Relaxed crystal structures

LiAgAl2S4 (I-4), relaxed in r2SCANh:
{"group": "I-4", "cell": {"a": 5.646, "c": 10.273}, "sites": [["Ag", "2a", 0, 0, 0], ["Li", "2c", 0, 0.5, 0.25], ["Al", "2b", 0, 0, 0.5], ["Al", "2d", 0, 0.5, 0.75], ["S", "8g", 0.2874, 0.2581, 0.1296]]}

LiAgAl2S4 (Pc), relaxed in r2SCANh:
{"group": "Pn", "cell": {"a": 7.953, "b": 6.549, "c": 6.323, "beta": 89.94}, "sites": [["Ag", "2a", 0.625, 0.8336, 0], ["Li", "2a", 0.3802, 0.6644, 0.4903], ["Al", "2a", 0.1291, 0.8188, -0.0059], ["Al", "2a", 0.8781, 0.6761, 0.4942], ["S", "2a", 0.116, 0.7988, 0.3505], ["S", "2a", 0.8975, 0.6802, 0.8508], ["S", "2a", 0.643, 0.8483, 0.4014], ["S", "2a", 0.357, 0.649, 0.8767]]}

NaAgAl2S4 (Pc), relaxed in r2SCANh:
{"group": "Pn", "cell": {"a": 8.344, "b": 6.614, "c": 6.423, "beta": 90.15}, "sites": [["Ag", "2a", 0.625, 0.8276, 0], ["Na", "2a", 0.3861, 0.6755, 0.4938], ["Al", "2a", 0.1324, 0.8185, 0.0028], ["Al", "2a", 0.8815, 0.6878, 0.5044], ["S", "2a", 0.1028, 0.8079, 0.3516], ["S", "2a", 0.9027, 0.7126, 0.8538], ["S", "2a", 0.6642, 0.8589, 0.3971], ["S", "2a", 0.3563, 0.643, 0.9174]]}

LiAgBeSiS4 (Pc), relaxed in r2SCANh:
{"group": "Pn", "cell": {"a": 7.777, "b": 6.249, "c": 6.113, "beta": 90.01}, "sites": [["Ag", "2a", 0.625, 0.8254, 0], ["Li", "2a", 0.3819, 0.6644, 0.491], ["Be", "2a", 0.1303, 0.8108, 0.9947], ["Si", "2a", 0.8794, 0.6817, 0.495], ["S", "2a", 0.1072, 0.7938, 0.3424], ["S", "2a", 0.907, 0.6927, 0.843], ["S", "2a", 0.6541, 0.8587, 0.409], ["S", "2a", 0.3481, 0.6413, 0.8876]]}

AgBe2AlS4 (Pc), relaxed in r2SCANh:
{"group": "Pn", "cell": {"a": 7.346, "b": 6.304, "c": 6.046, "beta": 90.08}, "sites": [["Ag", "2a", 0.625, 0.8414, 0], ["Be", "2a", 0.3745, 0.6638, 0.4857], ["Be", "2a", 0.1246, 0.8159, 0.9844], ["Al", "2a", 0.8731, 0.6613, 0.4851], ["S", "2a", 0.1346, 0.7893, 0.3364], ["S", "2a", 0.9009, 0.6473, 0.8593], ["S", "2a", 0.6149, 0.8518, 0.4095], ["S", "2a", 0.3477, 0.6653, 0.8373]]}

Li3Ag2Al5S10 (Pc), relaxed in r2SCANh:
{"group": "Pn", "cell": {"a": 17.068, "b": 6.533, "c": 14.888, "beta": 100.47}, "sites": [["Li", "2a", 0.25, 0.8375, 0.875], ["Ag", "2a", 0.6499, 0.8339, 0.6797], ["Ag", "2a", 0.0503, 0.8317, 0.4787], ["Ag", "2a", 0.4512, 0.8324, 0.2798], ["Ag", "2a", 0.8524, 0.8343, 0.0779], ["Li", "2a", 0.2525, 0.6689, 0.123], ["Li", "2a", 0.6528, 0.6659, 0.9267], ["Li", "2a", 0.0514, 0.6647, 0.7258], ["Li", "2a", 0.4513, 0.664, 0.5248], ["Li", "2a", 0.8499, 0.6631, 0.3236], ["Al", "2a", 0.0531, 0.8203, 0.9754], ["Al", "2a", 0.451, 0.8198, 0.7773], ["Al", "2a", 0.851, 0.8202, 0.5745], ["Al", "2a", 0.2519, 0.8177, 0.3764], ["Al", "2a", 0.6516, 0.8212, 0.1778], ["Al", "2a", 0.4505, 0.6785, 0.0257], ["Al", "2a", 0.8514, 0.6774, 0.8253], ["Al", "2a", 0.2515, 0.6762, 0.6283], ["Al", "2a", 0.6518, 0.6733, 0.4269], ["Al", "2a", 0.0512, 0.6753, 0.2267], ["S", "2a", 0.1181, 0.798, 0.1215], ["S", "2a", 0.5192, 0.7994, 0.9219], ["S", "2a", 0.9178, 0.8019, 0.7201], ["S", "2a", 0.3181, 0.797, 0.5222], ["S", "2a", 0.7179, 0.8111, 0.3239], ["S", "2a", 0.5299, 0.6801, 0.1653], ["S", "2a", 0.9316, 0.68, 0.964], ["S", "2a", 0.3282, 0.6876, 0.7691], ["S", "2a", 0.7302, 0.6786, 0.5666], ["S", "2a", 0.1306, 0.6774, 0.3658], ["S", "2a", 0.3359, 0.8508, 0.028], ["S", "2a", 0.7386, 0.8488, 0.8366], ["S", "2a", 0.1378, 0.8466, 0.6362], ["S", "2a", 0.5387, 0.8451, 0.4368], ["S", "2a", 0.9382, 0.847, 0.2365], ["S", "2a", 0.3193, 0.6486, 0.2828], ["S", "2a", 0.7206, 0.6505, 0.0861], ["S", "2a", 0.1243, 0.655, 0.884], ["S", "2a", 0.5181, 0.6496, 0.6837], ["S", "2a", 0.9189, 0.6472, 0.4826]]}

LiAgBeSiS4 (I-4), relaxed in r2SCANh:
{"group": "I-4", "cell": {"a": 5.564, "c": 9.516}, "sites": [["Ag", "2a", 0, 0, 0], ["Li", "2c", 0, 0.5, 0.25], ["Si", "2b", 0, 0, 0.5], ["Be", "2d", 0, 0.5, 0.75], ["S", "8g", 0.3056, 0.2581, 0.1313]]}

LiAgBeAl2S5 (P21), relaxed in r2SCANh:
{"group": "P2_1", "cell": {"a": 16.375, "b": 6.179, "c": 7.618, "beta": 82.16}, "sites": [["Li", "2a", 0.0343, 0, 0.3724], ["Li", "2a", 0.1647, 0.4982, 0.8354], ["Ag", "2a", 0.2376, 0.0162, 0.0545], ["Ag", "2a", 0.3684, 0.5261, 0.5412], ["Be", "2a", 0.4393, 0.0043, 0.2591], ["Be", "2a", 0.4385, 0.0036, 0.778], ["Al", "2a", 0.0307, 0.0016, 0.8637], ["Al", "2a", 0.1733, 0.5059, 0.327], ["Al", "2a", 0.2387, 0.0038, 0.5613], ["Al", "2a", 0.3816, 0.507, 0.0377], ["S", "2a", 0.0419, 0.388, 0.3487], ["S", "2a", 0.0259, 0.3655, 0.8753], ["S", "2a", 0.1625, 0.8833, 0.8113], ["S", "2a", 0.1728, 0.8673, 0.3489], ["S", "2a", 0.2469, 0.4195, 0.0653], ["S", "2a", 0.2255, 0.3653, 0.5576], ["S", "2a", 0.3768, 0.928, 0.5371], ["S", "2a", 0.3842, 0.8787, 0.0347], ["S", "2a", 0.4439, 0.3569, 0.2568], ["S", "2a", 0.4426, 0.3571, 0.7794]]}

LiAgMgSiS4 (Pc), relaxed in r2SCANh:
{"group": "Pn", "cell": {"a": 7.875, "b": 6.723, "c": 6.375, "beta": 89.66}, "sites": [["Ag", "2a", 0.625, 0.8215, 0], ["Li", "2a", 0.3815, 0.6514, 0.4813], ["Mg", "2a", 0.1365, 0.818, 0.9887], ["Si", "2a", 0.8829, 0.6769, 0.489], ["S", "2a", 0.1082, 0.8145, 0.3735], ["S", "2a", 0.8882, 0.6748, 0.8223], ["S", "2a", 0.6577, 0.8286, 0.3948], ["S", "2a", 0.3753, 0.6173, 0.8661]]}

Li2Ag2MgBeSi2S8 (P1), relaxed in r2SCANh:
{"group": "P1", "cell": {"a": 7.872, "b": 6.472, "c": 6.228, "alpha": 89.48, "beta": 89.95, "gamma": 90.19}, "sites": [["Ag", "1a", 0.625, 0.823, 0], ["Ag", "1a", 0.1156, 0.1727, 0.4762], ["Li", "1a", 0.3833, 0.6351, 0.4706], ["Li", "1a", 0.8678, 0.3164, 0.9775], ["Mg", "1a", 0.1276, 0.802, 0.9807], ["Be", "1a", 0.6259, 0.1742, 0.4766], ["Si", "1a", 0.8645, 0.6634, 0.4876], ["Si", "1a", 0.3853, 0.3072, 0.9726], ["S", "1a", 0.0981, 0.7831, 0.3701], ["S", "1a", 0.602, 0.1766, 0.8212], ["S", "1a", 0.8767, 0.6544, 0.826], ["S", "1a", 0.4045, 0.285, 0.3176], ["S", "1a", 0.6499, 0.8485, 0.3956], ["S", "1a", 0.152, 0.1647, 0.8852], ["S", "1a", 0.3743, 0.6166, 0.8629], ["S", "1a", 0.8383, 0.3526, 0.3695]]}

LiAgMgSiS4 (Pc), relaxed in r2SCANh:
{"group": "Pn", "cell": {"a": 7.924, "b": 6.617, "c": 6.376, "beta": 90.21}, "sites": [["Ag", "2a", 0.625, 0.845, 0], ["Li", "2a", 0.3792, 0.6799, 0.5007], ["Si", "2a", 0.1253, 0.8174, 0.9988], ["Mg", "2a", 0.8728, 0.6803, 0.4996], ["S", "2a", 0.1287, 0.7996, 0.3318], ["S", "2a", 0.9047, 0.6706, 0.8839], ["S", "2a", 0.6234, 0.8754, 0.4005], ["S", "2a", 0.3446, 0.6716, 0.8802]]}

Li6Ag4Mg5Si5S20 (Pc), relaxed in r2SCANh:
{"group": "Pn", "cell": {"a": 16.993, "b": 6.696, "c": 14.91, "beta": 99.57}, "sites": [["Li", "2a", 0.25, 0.8203, 0.875], ["Ag", "2a", 0.6504, 0.8235, 0.6811], ["Ag", "2a", 0.0505, 0.8226, 0.4797], ["Ag", "2a", 0.4509, 0.8221, 0.2812], ["Ag", "2a", 0.8516, 0.821, 0.0796], ["Li", "2a", 0.2509, 0.6536, 0.1202], ["Li", "2a", 0.651, 0.6511, 0.9239], ["Li", "2a", 0.05, 0.6504, 0.7234], ["Li", "2a", 0.4498, 0.6519, 0.5224], ["Li", "2a", 0.8484, 0.6524, 0.3205], ["Mg", "2a", 0.0543, 0.8179, 0.9724], ["Mg", "2a", 0.4529, 0.8179, 0.7744], ["Mg", "2a", 0.8532, 0.8223, 0.5724], ["Mg", "2a", 0.2536, 0.8178, 0.3748], ["Mg", "2a", 0.652, 0.8183, 0.1756], ["Si", "2a", 0.4506, 0.6762, 0.0228], ["Si", "2a", 0.8519, 0.6764, 0.824], ["Si", "2a", 0.2515, 0.6779, 0.627], ["Si", "2a", 0.6532, 0.6766, 0.4251], ["Si", "2a", 0.0521, 0.6759, 0.2247], ["S", "2a", 0.1192, 0.8128, 0.133], ["S", "2a", 0.5202, 0.8122, 0.9333], ["S", "2a", 0.919, 0.8148, 0.7326], ["S", "2a", 0.319, 0.8133, 0.5351], ["S", "2a", 0.7189, 0.826, 0.3354], ["S", "2a", 0.5187, 0.675, 0.1562], ["S", "2a", 0.9217, 0.6741, 0.9563], ["S", "2a", 0.3187, 0.6815, 0.7609], ["S", "2a", 0.7212, 0.6757, 0.5584], ["S", "2a", 0.1211, 0.6738, 0.3574], ["S", "2a", 0.3402, 0.8281, 0.023], ["S", "2a", 0.743, 0.8281, 0.8326], ["S", "2a", 0.1417, 0.8283, 0.6322], ["S", "2a", 0.5432, 0.8254, 0.4324], ["S", "2a", 0.9429, 0.8278, 0.232], ["S", "2a", 0.324, 0.6189, 0.2764], ["S", "2a", 0.7249, 0.6184, 0.08], ["S", "2a", 0.1299, 0.6213, 0.8776], ["S", "2a", 0.5238, 0.6191, 0.677], ["S", "2a", 0.9238, 0.6198, 0.4756]]}

Li3Ag2Al5S10 (I-4), relaxed in r2SCANh:
{"group": "I-4", "cell": {"a": 12.601, "c": 10.254}, "sites": [["Li", "2a", 0, 0, 0], ["Ag", "8g", 0.4011, 0.8003, 0.0004], ["Li", "2d", 0, 0.5, 0.75], ["Li", "8g", 0.3998, 0.3013, 0.7475], ["Al", "2b", 0, 0, 0.5], ["Al", "8g", 0.3998, 0.799, 0.4995], ["Al", "2c", 0, 0.5, 0.25], ["Al", "8g", 0.3999, 0.3006, 0.2518], ["S", "8g", 0.1619, 0.0427, 0.123], ["S", "8g", 0.5676, 0.8457, 0.1314], ["S", "8g", 0.9668, 0.6457, 0.129], ["S", "8g", 0.3663, 0.4461, 0.1301], ["S", "8g", 0.7656, 0.247, 0.13]]}

Li3Ag2Al5S10 (Pna21), relaxed in r2SCANh:
{"group": "Pna2_1", "cell": {"a": 6.542, "b": 39.65, "c": 6.305}, "sites": [["Li", "4a", 0.0901, 0.1264, -0.0025], ["Li", "4a", 0.0888, 0.3236, -0.0005], ["Ag", "4a", 0.0837, 0.5247, 0.0028], ["Li", "4a", 0.0838, 0.7248, 0], ["Ag", "4a", 0.0737, 0.9225, 0.0075], ["Al", "4a", 0.0714, 0.0264, 0.0011], ["Al", "4a", 0.076, 0.2257, 0.0025], ["Al", "4a", 0.0727, 0.4228, 0.0032], ["Al", "4a", 0.0691, 0.6276, 0.0021], ["Al", "4a", 0.07, 0.8233, 0.0029], ["S", "4a", 0.0511, 0.021, 0.3556], ["S", "4a", 0.0678, 0.2237, 0.3623], ["S", "4a", 0.0577, 0.4198, 0.3597], ["S", "4a", 0.0613, 0.6244, 0.3605], ["S", "4a", 0.0616, 0.8215, 0.3623], ["S", "4a", 0.1052, 0.1314, 0.3857], ["S", "4a", 0.1026, 0.3263, 0.3906], ["S", "4a", 0.0974, 0.5305, 0.4039], ["S", "4a", 0.0953, 0.7281, 0.391], ["S", "4a", 0.0945, 0.926, 0.4083]]}
